Relaxed point defects in HgS (P3221)

Each is one defect in a periodic cell, named by the atoms that it adds and removes. Nearby atoms may have rearranged, and its site needn't be the most stable one. Unless it was free, the lattice is the bulk crystal's, which may come from another functional.

N in place of one S atom (Hg27NS26, charge -1), relaxed in r2SCAN+rVV10:
54
Lattice="6.2412 -3.6034 -9.533 0 7.2067 -9.533 6.2412 3.6034 9.533" pbc="T T T"
Hg 5.659 4.604 -15.879
S 7.235 5.398 -14.271
Hg 7.394 3.605 -12.695
S 7.302 1.785 -11.134
S 9.375 5.411 -11.143
S 5.098 5.453 -11.05
Hg 5.696 2.505 -9.509
Hg 7.766 6.171 -9.546
Hg 3.548 6.31 -9.408
S 6.283 -0.021 -8.019
S 8.35 3.63 -7.984
N 2.278 7.163 -7.965
S 6.307 7.228 -7.98
S 10.438 7.209 -7.962
S 4.215 3.544 -7.935
Hg 1.551 4.816 -6.496
Hg 3.552 8.027 -6.509
Hg 3.615 1.015 -6.382
Hg 7.703 0.952 -6.353
Hg 5.688 4.582 -6.351
Hg 9.827 4.599 -6.352
Hg 7.745 8.249 -6.352
S 3.115 -1.78 -4.753
S 9.318 1.79 -4.784
S 3.107 5.435 -4.771
S 7.29 5.417 -4.772
S 5.18 1.803 -4.738
S 11.427 5.395 -4.747
Hg 5.333 7.254 -3.251
Hg 9.518 -0.006 -3.205
Hg 3.158 3.613 -3.18
Hg 7.432 3.611 -3.2
Hg 11.614 3.586 -3.175
Hg 9.544 7.249 -3.153
Hg 5.249 0.052 -3.093
S 7.249 9.053 -1.655
S 3.06 1.826 -1.586
S 7.262 1.826 -1.608
S 11.412 1.791 -1.596
S 9.355 5.427 -1.595
S 5.212 5.468 -1.644
Hg 5.589 2.616 -0.089
Hg 9.814 2.581 -0.006
Hg 3.568 6.161 -0.033
Hg 7.731 6.243 -0.045
Hg 5.697 9.803 -0.001
Hg 1.577 1.864 0.578
S 4.168 3.704 1.496
S 6.283 7.312 1.526
S 8.342 3.619 1.57
Hg 5.648 4.604 3.162
S 5.081 1.775 4.638
S 7.247 5.452 4.736
Hg 7.482 3.701 6.368

N in place of one S atom (Hg27NS26, charge +1), loosely relaxed in r2SCAN+rVV10:
54
Lattice="6.2412 -3.6034 -9.533 0 7.2067 -9.533 6.2412 3.6034 9.533" pbc="T T T"
Hg 5.682 4.624 -15.887
Hg 7.475 3.647 -12.739
S 7.324 1.774 -11.164
S 9.408 5.374 -11.174
S 5.213 5.218 -11.132
Hg 9.658 2.437 -9.639
Hg 5.674 2.5 -9.556
Hg 7.802 6.128 -9.572
Hg 7.387 -0.833 -9.415
Hg 3.67 5.727 -9.234
N 2.668 7.511 -8.559
S 8.351 3.64 -7.984
S 6.31 7.143 -7.996
S 10.492 7.229 -7.988
S 4.218 3.549 -7.905
S 6.018 0.258 -7.761
Hg 3.679 8.222 -6.768
Hg 5.809 4.668 -6.455
Hg 1.398 4.607 -6.416
Hg 9.846 4.628 -6.388
Hg 7.731 8.196 -6.359
Hg 7.715 1.1 -6.301
Hg 3.371 0.941 -6.189
S 2.934 5.735 -5.016
S 7.215 -1.713 -4.762
S 11.424 5.416 -4.76
S 9.344 9.003 -4.776
S 9.326 1.84 -4.695
S 7.308 5.413 -4.729
S 1.022 1.813 -4.649
S 4.943 1.799 -4.526
Hg 4.013 3.946 -3.686
Hg 5.375 7.265 -3.27
Hg 9.494 -0.053 -3.235
Hg 11.552 3.625 -3.177
Hg 7.513 3.6 -3.14
Hg 9.595 7.233 -3.147
Hg 5.308 -0.025 -2.948
S 5.086 5.353 -1.758
S 7.176 1.797 -1.564
S 9.36 5.384 -1.587
S 7.256 8.922 -1.615
S 11.417 1.873 -1.542
S 2.912 1.278 -0.42
Hg 5.509 2.589 -0.013
Hg 9.746 2.566 0.032
Hg 7.771 6.122 0.034
Hg 5.744 9.797 0.006
S 6.217 7.167 1.514
S 8.245 3.592 1.591
S 4.147 3.803 1.581
Hg 5.633 4.672 3.256
S 5.109 1.81 4.631
Hg 7.33 3.502 6.331

N in place of one S atom (Hg27NS26, atomic moments summing to 0.7 μB), loosely relaxed in r2SCAN+rVV10:
54
Lattice="6.2412 -3.6034 -9.533 0 7.2067 -9.533 6.2412 3.6034 9.533" pbc="T T T"
Hg 5.71 4.575 -15.911
S 7.242 5.374 -14.269
Hg 7.403 3.591 -12.683
S 7.258 1.802 -11.093
S 9.358 5.388 -11.143
S 5.094 5.45 -11.038
Hg 5.636 2.599 -9.527
Hg 7.762 6.16 -9.543
Hg 3.541 6.388 -9.456
N 2.355 7.579 -8.191
S 8.347 3.608 -7.968
S 6.306 7.219 -7.975
S 10.468 7.189 -7.97
S 6.263 -0.043 -7.937
S 4.169 3.615 -7.935
Hg 3.55 8.187 -6.562
Hg 5.675 4.598 -6.352
Hg 3.589 1.012 -6.345
Hg 7.734 0.965 -6.338
Hg 1.469 4.525 -6.295
Hg 9.824 4.581 -6.344
Hg 7.759 8.21 -6.349
S 3.117 -1.796 -4.758
S 9.355 1.776 -4.77
S 3.067 5.417 -4.767
S 7.278 5.405 -4.763
S 5.173 1.8 -4.719
S 11.425 5.379 -4.744
Hg 5.3 7.212 -3.263
Hg 9.502 -0.044 -3.215
Hg 7.439 3.606 -3.189
Hg 9.511 7.238 -3.154
Hg 5.302 -0.007 -3.139
Hg 3.265 3.636 -3.142
Hg 11.588 3.596 -3.15
S 3.087 1.778 -1.613
S 7.308 1.81 -1.607
S 11.452 1.792 -1.582
S 5.181 5.438 -1.644
S 9.361 5.418 -1.596
S 7.258 9.01 -1.647
Hg 5.693 2.592 -0.034
Hg 9.839 2.564 0.008
Hg 3.56 6.167 -0.03
Hg 7.762 6.19 0
Hg 5.718 9.793 -0.007
Hg 1.498 2.383 0.105
S 4.175 3.647 1.483
S 6.273 7.254 1.538
S 8.361 3.617 1.566
Hg 5.623 4.581 3.16
S 5.084 1.764 4.656
S 7.24 5.401 4.73
Hg 7.431 3.603 6.311

N in place of one S atom (Hg27NS26, charge +2, atomic moments summing to 0.7 μB), relaxed in r2SCAN+rVV10:
54
Lattice="6.2412 -3.6034 -9.533 0 7.2067 -9.533 6.2412 3.6034 9.533" pbc="T T T"
Hg 5.683 4.559 -15.923
Hg 7.52 3.583 -12.81
S 7.338 1.756 -11.181
S 5.324 5.241 -11.24
S 9.386 5.369 -11.159
Hg 5.682 2.491 -9.585
Hg 9.632 2.478 -9.632
Hg 7.778 6.136 -9.557
Hg 3.847 5.685 -9.313
Hg 7.258 -0.851 -9.233
N 2.934 7.533 -8.611
S 8.321 3.631 -7.966
S 6.29 7.161 -7.975
S 10.463 7.213 -8.017
S 4.233 3.569 -7.931
S 5.945 0.35 -7.66
Hg 1.385 4.575 -6.437
Hg 9.832 4.611 -6.385
Hg 5.785 4.661 -6.415
Hg 7.758 8.18 -6.365
Hg 3.317 0.982 -6.166
Hg 7.666 1.156 -6.221
S 2.966 5.704 -5.091
S 7.345 -1.823 -4.912
S 11.423 5.402 -4.776
S 9.351 1.832 -4.679
S 7.289 5.417 -4.703
S 4.9 1.852 -4.508
Hg 3.98 3.984 -3.592
Hg 9.49 -0.069 -3.227
Hg 11.574 3.636 -3.165
Hg 9.581 7.212 -3.19
Hg 5.408 7.265 -3.234
Hg 7.536 3.617 -3.118
Hg 5.248 0.02 -2.986
S 5.074 5.36 -1.71
S 9.388 5.416 -1.579
S 7.261 8.92 -1.642
S 7.218 1.813 -1.54
S 11.459 1.89 -1.518
S 2.662 1.196 -0.427
Hg 5.65 9.746 -0.074
Hg 9.748 2.552 0.035
Hg 7.777 6.146 0.023
Hg 5.702 2.696 0.075
S 6.19 7.148 1.497
S 8.252 3.605 1.585
S 4.122 3.715 1.552
Hg 3.585 1.108 2.895
Hg 5.588 4.664 3.224
S 5.125 1.819 4.67
S 9.375 1.791 4.738
S 7.224 5.411 4.85
Hg 7.296 3.492 6.289

N in place of one S atom (Hg27NS26, charge +3), loosely relaxed in r2SCAN+rVV10:
54
Lattice="6.2412 -3.6034 -9.533 0 7.2067 -9.533 6.2412 3.6034 9.533" pbc="T T T"
Hg 5.693 4.578 -15.913
S 7.441 5.325 -14.466
Hg 7.5 3.472 -12.849
S 5.469 5.256 -11.254
S 7.348 1.685 -11.205
S 9.531 5.392 -11.126
S 1.353 6.232 -10.746
Hg 9.592 2.393 -9.665
Hg 5.709 2.393 -9.58
Hg 11.649 6.039 -9.58
Hg 7.886 6.148 -9.526
Hg 7.042 -1.197 -9.264
Hg 4.293 5.699 -9.11
N 3.166 7.47 -8.509
S 8.335 3.627 -7.999
S 6.398 7.245 -7.985
S 4.309 3.497 -7.89
S 10.348 7.326 -7.916
S 5.959 0.275 -7.703
Hg 1.287 4.577 -6.492
Hg 3.327 8.339 -6.455
Hg 9.81 4.636 -6.391
Hg 7.675 1.094 -6.268
Hg 5.89 4.468 -6.347
Hg 7.799 8.202 -6.292
Hg 3.307 1.007 -6.219
S 2.931 5.654 -5.147
S 11.409 5.447 -4.793
S 9.322 1.819 -4.713
S 7.346 5.41 -4.716
S 3.049 -1.69 -4.646
S 4.861 1.822 -4.513
Hg 3.979 3.968 -3.641
Hg 5.246 7.18 -3.334
Hg 9.571 -0.03 -3.21
Hg 11.551 3.651 -3.206
Hg 7.537 3.639 -3.098
Hg 9.58 7.321 -3.086
Hg 5.256 0.078 -2.906
S 5.066 5.346 -1.765
S 7.238 1.816 -1.559
S 11.365 1.874 -1.587
S 9.428 5.472 -1.568
S 2.548 0.793 -0.332
Hg 9.685 2.559 0.008
Hg 7.788 6.232 -0.031
Hg 5.71 2.562 0.132
S 6.121 7.279 1.308
S 4.004 3.595 1.468
S 8.212 3.682 1.535
Hg 5.445 4.67 3.067
S 7.077 5.505 4.624
S 5.218 1.831 4.719
Hg 7.259 3.543 6.059
